Relaxed structures from a DFT study of the Σ11 (113)[1-10] symmetric tilt grain boundary in fcc Ag

They can include metastable forms and reference structures, such as a clean host or a free molecule. Learned potentials proposed many of the starting structures, and made any amorphous part.

One form of the boundary (Ag22), relaxed in r2SCAN:
{"group": "Cmcm", "cell": {"a": 2.903, "b": 9.627, "c": 27.547}, "sites": [["Ag", "4c", 0, 0.4983, 0.25], ["Ag", "8f", 0, 0.0448, 0.6585], ["Ag", "8f", 0, 0.1362, 0.022], ["Ag", "8f", 0, 0.2268, 0.2003], ["Ag", "8f", 0, 0.3182, 0.6114], ["Ag", "8f", 0, 0.4097, 0.0679]]}

One form of the boundary (Ag22), relaxed in r2SCAN:
{"group": "Cmcm", "cell": {"a": 2.903, "b": 9.627, "c": 27.548}, "sites": [["Ag", "4c", 0, 0.4982, 0.75], ["Ag", "8f", 0, 0.0449, 0.1585], ["Ag", "8f", 0, 0.1362, 0.522], ["Ag", "8f", 0, 0.2267, 0.7003], ["Ag", "8f", 0, 0.3182, 0.1114], ["Ag", "8f", 0, 0.4097, 0.5679]]}

The boundary's supercell (Ag110), relaxed in r2SCAN:
110
Lattice="7.2568 4.8136 0 -7.2568 4.8136 0 0 0 27.5464" pbc="T T T"
Ag -2.181 1.521 1.246
Ag 0.721 1.52 1.246
Ag -3.633 6.334 1.246
Ag -0.73 6.334 1.246
Ag 2.172 6.334 1.246
Ag -5.084 4.13 2.442
Ag -2.181 4.129 2.442
Ag 0.722 4.13 2.442
Ag 3.624 4.129 2.442
Ag -0.73 8.944 2.442
Ag -0.728 1.935 3.741
Ag 2.175 1.935 3.741
Ag -2.179 6.749 3.741
Ag 0.723 6.749 3.74
Ag 3.626 6.748 3.74
Ag -6.535 4.548 4.888
Ag -3.632 4.548 4.888
Ag -0.729 4.547 4.887
Ag 2.173 4.548 4.887
Ag 5.076 4.547 4.887
Ag -2.175 2.351 6.259
Ag 0.728 2.351 6.26
Ag -3.626 7.164 6.259
Ag -0.724 7.164 6.26
Ag 2.179 7.166 6.259
Ag -6.523 4.549 7.631
Ag -3.621 4.55 7.631
Ag -0.719 4.549 7.631
Ag 2.184 4.55 7.631
Ag 5.087 4.549 7.631
Ag -0.72 1.937 8.779
Ag 2.183 1.938 8.779
Ag -2.171 6.751 8.778
Ag 0.731 6.751 8.778
Ag 3.634 6.751 8.778
Ag -5.071 4.133 10.077
Ag -2.17 4.133 10.077
Ag 0.733 4.133 10.077
Ag 3.636 4.133 10.077
Ag -0.72 8.947 10.077
Ag -2.17 1.525 11.273
Ag 0.733 1.524 11.273
Ag -3.622 6.338 11.273
Ag -0.719 6.338 11.274
Ag 2.183 6.338 11.272
Ag -3.622 3.716 12.54
Ag -0.72 3.716 12.541
Ag 2.183 3.716 12.541
Ag 5.087 3.716 12.541
Ag 0.732 8.529 12.541
Ag -0.72 1.103 13.752
Ag -5.074 5.916 13.751
Ag -2.172 5.916 13.751
Ag 0.731 5.916 13.751
Ag 3.634 5.916 13.752
Ag -2.172 3.293 15.019
Ag 0.73 3.293 15.019
Ag 3.633 3.293 15.019
Ag -0.721 8.107 15.019
Ag 2.181 8.107 15.019
Ag 0.73 0.683 16.215
Ag -3.624 5.498 16.215
Ag -0.722 5.497 16.215
Ag 2.181 5.498 16.215
Ag 5.084 5.497 16.215
Ag -3.626 2.879 17.514
Ag -0.723 2.879 17.513
Ag 2.179 2.879 17.514
Ag -2.175 7.692 17.514
Ag 0.728 7.692 17.514
Ag -5.076 5.08 18.66
Ag -2.173 5.079 18.661
Ag 0.729 5.08 18.661
Ag 3.632 5.079 18.661
Ag 6.535 5.08 18.661
Ag -2.179 2.462 20.033
Ag 0.724 2.464 20.033
Ag 3.626 2.463 20.032
Ag -0.728 7.276 20.033
Ag 2.175 7.277 20.033
Ag -5.087 5.078 21.404
Ag -2.184 5.078 21.405
Ag 0.719 5.078 21.404
Ag 3.621 5.078 21.404
Ag 6.523 5.078 21.405
Ag -3.634 2.876 22.551
Ag -0.731 2.877 22.551
Ag 2.171 2.876 22.551
Ag -2.183 7.689 22.552
Ag 0.72 7.69 22.552
Ag 0.72 0.68 23.85
Ag 5.071 5.494 23.85
Ag -3.636 5.494 23.85
Ag -0.733 5.495 23.85
Ag 2.17 5.495 23.85
Ag -2.183 3.289 25.045
Ag 0.719 3.289 25.047
Ag 3.622 3.289 25.046
Ag -0.733 8.103 25.046
Ag 2.17 8.103 25.046
Ag -0.732 1.098 26.314
Ag -5.087 5.911 26.314
Ag -2.183 5.911 26.314
Ag 0.72 5.912 26.314
Ag 3.622 5.911 26.313
Ag -3.634 3.711 27.525
Ag -0.731 3.711 27.525
Ag 2.172 3.711 27.525
Ag 5.074 3.711 27.525
Ag 0.72 8.525 27.525

The cleaved cell (Ag22), relaxed in r2SCAN:
22
Lattice="2.9027 0 0 1.4514 4.8136 0 0 0 40.5464" pbc="T T F"
Ag 0.723 2.388 7.306
Ag 2.174 4.582 8.382
Ag 2.174 1.927 9.681
Ag 3.626 4.142 10.909
Ag 0.723 1.533 12.148
Ag 2.174 3.722 13.399
Ag 2.174 1.098 14.612
Ag 3.626 3.285 15.873
Ag 0.723 0.673 17.078
Ag 2.174 2.858 18.368
Ag 2.174 0.246 19.518
Ag 3.626 2.447 20.903
Ag 2.174 0.251 22.266
Ag 2.174 2.867 23.416
Ag 0.723 0.679 24.71
Ag 3.626 3.293 25.92
Ag 2.174 1.111 27.164
Ag 2.174 3.736 28.394
Ag 0.723 1.533 29.646
Ag 3.626 4.129 30.865
Ag 2.174 1.972 32.168
Ag 2.174 4.593 33.24
